Relaxed surfaces of CoIn3 (P42/mnm)

Miller indices refer to the conventional cell with roughly a = 6.8 Å, c = 7.0 Å. A slab's termination, or an adsorbate's site, needn't be the most stable one. Unless it was free, the lattice is the bulk crystal's, which may come from another functional.

A (111) slab (12 Co and 36 In atoms), relaxed in RPBE with the first 16 atoms held:
48
Lattice="9.8477 0 0 4.9239 8.7523 0 0 0 25.773" pbc="T T F"
In 9.848 2.836 11.241
In 7.386 4.818 11.449
In 12.31 4.818 11.449
In 4.924 6.801 11.658
In 3.405 1.894 12.438
In 6.443 1.894 12.438
Co 9.848 8.349 12.692
In 9.848 5.74 13.217
Co 8.345 3.433 13.485
Co 11.351 3.433 13.485
In 7.386 7.809 13.485
In 12.31 7.809 13.485
In 9.848 1.127 13.753
Co 4.924 7.27 14.278
In 3.405 4.972 14.532
In 6.443 4.972 14.532
In 4.924 5.443 6.8
In 7.205 7.535 7.149
In 12.49 7.535 7.149
In 4.924 0.026 7.658
In 8.307 4.717 8.416
In 11.389 4.717 8.416
Co 9.848 2.55 8.758
In 2.504 1.811 9.04
In 7.343 1.811 9.04
In 4.924 8.572 9.019
Co 6.386 6.23 9.492
Co 13.31 6.23 9.492
In 4.924 3.92 9.575
Co 4.924 1.283 10.132
In 8.268 7.805 10.443
In 11.428 7.805 10.443
In 9.848 8.721 15.283
In 2.493 2.102 15.515
In 7.355 2.102 15.515
In 9.848 4.027 15.729
Co 4.924 5.568 16.667
In 6.491 7.829 16.713
In 13.204 7.829 16.713
Co 3.556 0.7 17.379
Co 6.292 0.7 17.379
In 4.924 2.988 17.534
In 7.335 5.117 17.88
In 12.361 5.117 17.88
Co 9.848 4.302 18.22
In 9.848 7.17 18.187
In 1.627 2.143 18.532
In 8.221 2.143 18.532

A (111) slab (12 Co and 36 In atoms), relaxed in RPBE with the first 23 atoms held:
48
Lattice="9.8477 0 0 4.9239 8.7523 0 0 0 25.773" pbc="T T F"
In 4.924 5.443 5.55
In 7.205 7.535 5.899
In 12.49 7.535 5.899
In 4.924 0.026 6.408
In 8.307 4.717 7.166
In 11.389 4.717 7.166
Co 9.848 2.55 7.508
In 2.504 1.811 7.79
In 7.343 1.811 7.79
In 4.924 8.572 7.769
Co 6.386 6.23 8.242
Co 13.31 6.23 8.242
In 4.924 3.92 8.325
Co 4.924 1.283 8.882
In 8.268 7.805 9.193
In 11.428 7.805 9.193
In 9.848 2.836 9.991
In 7.386 4.818 10.199
In 12.31 4.818 10.199
In 4.924 6.801 10.408
In 3.405 1.894 11.188
In 6.443 1.894 11.188
Co 9.848 8.349 11.442
In 9.848 5.743 11.891
Co 8.339 3.473 12.246
Co 11.356 3.473 12.246
In 7.358 7.849 12.289
In 12.337 7.849 12.289
In 9.848 1.186 12.619
Co 4.924 7.315 13.09
In 3.347 5.072 13.451
In 6.501 5.072 13.451
In 9.848 8.736 14.044
In 2.536 2.162 14.27
In 7.312 2.162 14.27
In 9.848 4.103 14.496
Co 4.924 5.65 15.528
In 6.488 7.909 15.546
In 13.208 7.909 15.546
Co 3.576 0.767 16.147
Co 6.272 0.767 16.147
In 4.924 3.061 16.342
In 7.336 5.191 16.736
In 12.36 5.191 16.736
Co 9.848 4.364 16.995
In 9.848 7.234 16.967
In 1.624 2.209 17.279
In 8.223 2.209 17.279

A (111) slab (12 Co and 36 In atoms), relaxed in RPBE with the first 25 atoms held:
48
Lattice="9.8477 0 0 4.9239 8.7523 0 0 0 25.773" pbc="T T F"
In 1.627 2.143 5.991
In 8.221 2.143 5.991
Co 9.848 4.302 6.304
In 9.848 7.17 6.336
In 7.335 5.117 6.643
In 12.361 5.117 6.643
In 4.924 2.988 6.989
Co 3.556 0.7 7.144
Co 6.292 0.7 7.144
In 6.491 7.829 7.81
In 13.204 7.829 7.81
Co 4.924 5.568 7.856
In 9.848 4.027 8.794
In 2.493 2.102 9.008
In 7.355 2.102 9.008
In 9.848 8.721 9.24
In 3.405 4.972 9.991
In 6.443 4.972 9.991
Co 4.924 7.27 10.245
In 9.848 1.127 10.77
Co 8.345 3.433 11.038
Co 11.351 3.433 11.038
In 7.386 7.809 11.038
In 12.31 7.809 11.038
In 9.848 5.74 11.306
Co 9.848 8.333 11.893
In 3.353 1.841 12.285
In 6.495 1.841 12.285
In 4.924 6.814 12.859
In 7.338 4.773 13.071
In 12.357 4.773 13.071
In 9.848 2.855 13.274
In 8.273 7.749 14.112
In 11.423 7.749 14.112
Co 4.924 1.245 14.475
In 4.924 3.887 15.009
Co 6.371 6.201 15.035
Co 13.325 6.201 15.035
In 4.924 8.555 15.489
In 2.508 1.761 15.596
In 7.34 1.761 15.596
Co 9.848 2.533 15.766
In 8.305 4.693 16.094
In 11.391 4.693 16.094
In 9.848 8.676 16.916
In 7.171 7.482 17.397
In 12.524 7.482 17.397
In 4.924 5.365 17.784

A (111) slab with H added as an adsorbate (12 Co, 1 H and 36 In atoms), relaxed in RPBE with the first 23 atoms held:
49
Lattice="9.8477 0 0 4.9239 8.7523 0 0 0 25.773" pbc="T T F"
In 4.924 5.443 5.55
In 7.205 7.535 5.899
In 12.49 7.535 5.899
In 4.924 0.026 6.408
In 8.307 4.717 7.166
In 11.389 4.717 7.166
Co 9.848 2.55 7.508
In 2.504 1.811 7.79
In 7.343 1.811 7.79
In 4.924 8.572 7.769
Co 6.386 6.23 8.242
Co 13.31 6.23 8.242
In 4.924 3.92 8.325
Co 4.924 1.283 8.882
In 8.268 7.805 9.193
In 11.428 7.805 9.193
In 9.848 2.836 9.991
In 7.386 4.818 10.199
In 12.31 4.818 10.199
In 4.924 6.801 10.408
In 3.405 1.894 11.188
In 6.443 1.894 11.188
Co 9.848 8.349 11.442
In 9.848 5.742 11.894
Co 8.338 3.468 12.244
Co 11.358 3.468 12.244
In 7.36 7.851 12.291
In 12.336 7.851 12.291
In 9.848 1.179 12.609
Co 4.924 7.312 13.099
In 3.338 5.073 13.437
In 6.51 5.073 13.437
In 9.848 8.743 14.039
In 2.518 2.137 14.266
In 7.329 2.137 14.266
In 9.848 4.087 14.485
Co 4.924 5.672 15.512
In 6.494 7.908 15.552
In 13.201 7.908 15.552
Co 3.588 0.765 16.179
Co 6.26 0.765 16.179
In 4.924 3.111 16.163
In 7.322 5.171 16.743
In 12.374 5.171 16.743
In 9.848 7.125 16.88
Co 9.848 4.358 16.979
H 4.924 0.848 17.169
In 1.614 2.202 17.296
In 8.234 2.202 17.296

A (111) slab with H added as an adsorbate (12 Co, 1 H and 36 In atoms), relaxed in RPBE with the first 23 atoms held:
49
Lattice="9.8477 0 0 4.9239 8.7523 0 0 0 25.773" pbc="T T F"
In 4.924 5.443 5.55
In 7.205 7.535 5.899
In 12.49 7.535 5.899
In 4.924 0.026 6.408
In 8.307 4.717 7.166
In 11.389 4.717 7.166
Co 9.848 2.55 7.508
In 2.504 1.811 7.79
In 7.343 1.811 7.79
In 4.924 8.572 7.769
Co 6.386 6.23 8.242
Co 13.31 6.23 8.242
In 4.924 3.92 8.325
Co 4.924 1.283 8.882
In 8.268 7.805 9.193
In 11.428 7.805 9.193
In 9.848 2.836 9.991
In 7.386 4.818 10.199
In 12.31 4.818 10.199
In 4.924 6.801 10.408
In 3.405 1.894 11.188
In 6.443 1.894 11.188
Co 9.848 8.349 11.442
In 9.848 5.739 11.91
Co 8.341 3.467 12.25
Co 11.354 3.467 12.25
In 7.36 7.84 12.285
In 12.335 7.84 12.285
In 9.848 1.178 12.62
Co 4.924 7.302 13.086
In 3.35 5.06 13.431
In 6.497 5.06 13.431
In 9.848 8.744 14.031
In 2.542 2.14 14.252
In 7.306 2.14 14.252
In 9.848 4.092 14.511
Co 4.924 5.617 15.52
In 6.48 7.885 15.53
In 13.215 7.885 15.53
Co 3.556 0.744 16.145
Co 6.291 0.744 16.145
In 4.924 3.026 16.334
In 7.331 5.16 16.702
In 12.364 5.16 16.702
In 9.848 7.216 16.907
Co 9.848 4.393 17.096
In 1.607 2.185 17.259
In 8.241 2.185 17.259
H 9.848 4.752 18.564

A (111) slab with CH3 added as an adsorbate (1 C, 12 Co, 3 H and 36 In atoms), relaxed in RPBE with the first 25 atoms held:
52
Lattice="9.8477 0 0 4.9239 8.7523 0 0 0 25.773" pbc="T T F"
In 1.627 2.143 5.991
In 8.221 2.143 5.991
Co 9.848 4.302 6.304
In 9.848 7.17 6.336
In 7.335 5.117 6.643
In 12.361 5.117 6.643
In 4.924 2.988 6.989
Co 3.556 0.7 7.144
Co 6.292 0.7 7.144
In 6.491 7.829 7.81
In 13.204 7.829 7.81
Co 4.924 5.568 7.856
In 9.848 4.027 8.794
In 2.493 2.102 9.008
In 7.355 2.102 9.008
In 9.848 8.721 9.24
In 3.405 4.972 9.991
In 6.443 4.972 9.991
Co 4.924 7.27 10.245
In 9.848 1.127 10.77
Co 8.345 3.433 11.038
Co 11.351 3.433 11.038
In 7.386 7.809 11.038
In 12.31 7.809 11.038
In 9.848 5.74 11.306
Co 9.848 8.335 11.909
In 3.341 1.837 12.265
In 6.507 1.837 12.265
In 4.924 6.785 12.856
In 7.367 4.793 13.066
In 12.329 4.793 13.066
In 9.848 2.858 13.269
In 8.258 7.746 14.124
In 11.437 7.746 14.124
Co 4.924 1.231 14.45
In 4.924 3.849 14.799
Co 3.485 6.184 15.09
Co 6.363 6.184 15.09
In 4.924 8.625 15.353
In 2.518 1.798 15.582
In 7.33 1.798 15.582
Co 9.848 2.549 15.763
In 8.323 4.727 16.096
In 11.372 4.727 16.096
In 9.848 8.66 16.872
In 4.924 5.568 17.326
In 7.14 7.66 17.424
In 12.556 7.66 17.424
H 4.924 3.293 18.92
C 4.924 4.358 19.181
H 4.029 4.59 19.77
H 5.819 4.59 19.77

A (111) slab with CH3 added as an adsorbate (1 C, 12 Co, 3 H and 36 In atoms), relaxed in RPBE with the first 25 atoms held:
52
Lattice="9.8477 0 0 4.9239 8.7523 0 0 0 25.773" pbc="T T F"
In 1.627 2.143 5.991
In 8.221 2.143 5.991
Co 9.848 4.302 6.304
In 9.848 7.17 6.336
In 7.335 5.117 6.643
In 12.361 5.117 6.643
In 4.924 2.988 6.989
Co 3.556 0.7 7.144
Co 6.292 0.7 7.144
In 6.491 7.829 7.81
In 13.204 7.829 7.81
Co 4.924 5.568 7.856
In 9.848 4.027 8.794
In 2.493 2.102 9.008
In 7.355 2.102 9.008
In 9.848 8.721 9.24
In 3.405 4.972 9.991
In 6.443 4.972 9.991
Co 4.924 7.27 10.245
In 9.848 1.127 10.77
Co 8.345 3.433 11.038
Co 11.351 3.433 11.038
In 7.386 7.809 11.038
In 12.31 7.809 11.038
In 9.848 5.74 11.306
Co 9.848 8.344 11.868
In 3.345 1.866 12.254
In 6.503 1.866 12.254
In 4.924 6.813 12.917
In 7.366 4.796 13.083
In 12.329 4.796 13.083
In 9.848 2.836 13.278
In 8.297 7.763 14.042
In 11.399 7.764 14.042
Co 4.924 1.244 14.365
In 4.924 3.846 14.883
Co 6.431 6.184 15.141
Co 13.264 6.184 15.141
In 2.529 1.685 15.594
In 7.318 1.685 15.594
In 4.924 8.545 15.555
Co 9.848 2.438 15.757
In 8.312 4.563 16.123
In 11.383 4.563 16.123
In 8.036 7.554 17.091
In 11.659 7.554 17.091
In 4.924 5.89 17.285
In 4.924 1.282 17.867
C 4.921 5.64 19.473
H 4.051 5.044 19.773
H 5.841 5.133 19.789
H 4.867 6.629 19.946

A (111) slab with CH3 added as an adsorbate (1 C, 12 Co, 3 H and 36 In atoms), relaxed in RPBE with the first 23 atoms held:
52
Lattice="9.8477 0 0 4.9239 8.7523 0 0 0 25.773" pbc="T T F"
In 4.924 5.443 5.55
In 7.205 7.535 5.899
In 12.49 7.535 5.899
In 4.924 0.026 6.408
In 8.307 4.717 7.166
In 11.389 4.717 7.166
Co 9.848 2.55 7.508
In 2.504 1.811 7.79
In 7.343 1.811 7.79
In 4.924 8.572 7.769
Co 6.386 6.23 8.242
Co 13.31 6.23 8.242
In 4.924 3.92 8.325
Co 4.924 1.283 8.882
In 8.268 7.805 9.193
In 11.428 7.805 9.193
In 9.848 2.836 9.991
In 7.386 4.818 10.199
In 12.31 4.818 10.199
In 4.924 6.801 10.408
In 3.405 1.894 11.188
In 6.443 1.894 11.188
Co 9.848 8.349 11.442
In 9.848 5.738 11.941
Co 8.348 3.47 12.254
Co 11.348 3.469 12.254
In 7.357 7.842 12.276
In 12.338 7.842 12.276
In 9.848 1.182 12.631
Co 4.924 7.3 13.081
In 3.347 5.061 13.425
In 6.501 5.061 13.424
In 4.924 0.001 14.013
In 2.535 2.144 14.251
In 7.313 2.144 14.25
In 9.848 4.096 14.579
Co 4.924 5.616 15.505
In 6.483 7.88 15.519
In 13.212 7.879 15.519
Co 3.564 0.74 16.128
Co 6.284 0.74 16.127
In 4.924 3.023 16.32
In 7.327 5.143 16.684
In 12.369 5.143 16.686
In 9.848 7.227 16.875
Co 9.847 4.396 17.243
In 1.61 2.145 17.253
In 8.238 2.144 17.252
C 9.843 4.751 19.258
H 8.953 5.309 19.58
H 10.73 5.313 19.582
H 9.844 3.787 19.784

A (111) slab (12 Co and 36 In atoms), relaxed in RPBE with the first 25 atoms held:
48
Lattice="9.8477 0 0 4.9239 8.7523 0 0 0 25.773" pbc="T T F"
In 1.627 2.143 5.991
In 8.221 2.143 5.991
Co 9.848 4.302 6.304
In 9.848 7.17 6.336
In 7.335 5.117 6.643
In 12.361 5.117 6.643
In 4.924 2.988 6.989
Co 3.556 0.7 7.144
Co 6.292 0.7 7.144
In 6.491 7.829 7.81
In 13.204 7.829 7.81
Co 4.924 5.568 7.856
In 9.848 4.027 8.794
In 2.493 2.102 9.008
In 7.355 2.102 9.008
In 9.848 8.721 9.24
In 3.405 4.972 9.991
In 6.443 4.972 9.991
Co 4.924 7.27 10.245
In 9.848 1.127 10.77
Co 8.345 3.433 11.038
Co 11.351 3.433 11.038
In 7.386 7.809 11.038
In 12.31 7.809 11.038
In 9.848 5.74 11.306
Co 9.848 8.337 11.869
In 3.352 1.866 12.261
In 6.496 1.866 12.261
In 4.924 6.803 12.904
In 7.356 4.792 13.083
In 12.34 4.792 13.083
In 9.848 2.839 13.28
In 8.299 7.771 14.087
In 11.397 7.771 14.087
Co 4.924 1.267 14.374
In 4.924 3.897 15.026
Co 6.412 6.19 15.099
Co 13.284 6.19 15.099
In 2.524 1.702 15.582
In 7.323 1.702 15.582
In 4.924 8.537 15.557
Co 9.848 2.466 15.759
In 8.299 4.594 16.117
In 11.396 4.594 16.117
In 7.856 7.554 17.194
In 11.839 7.554 17.195
In 4.924 6.055 17.627
In 4.924 1.217 17.855
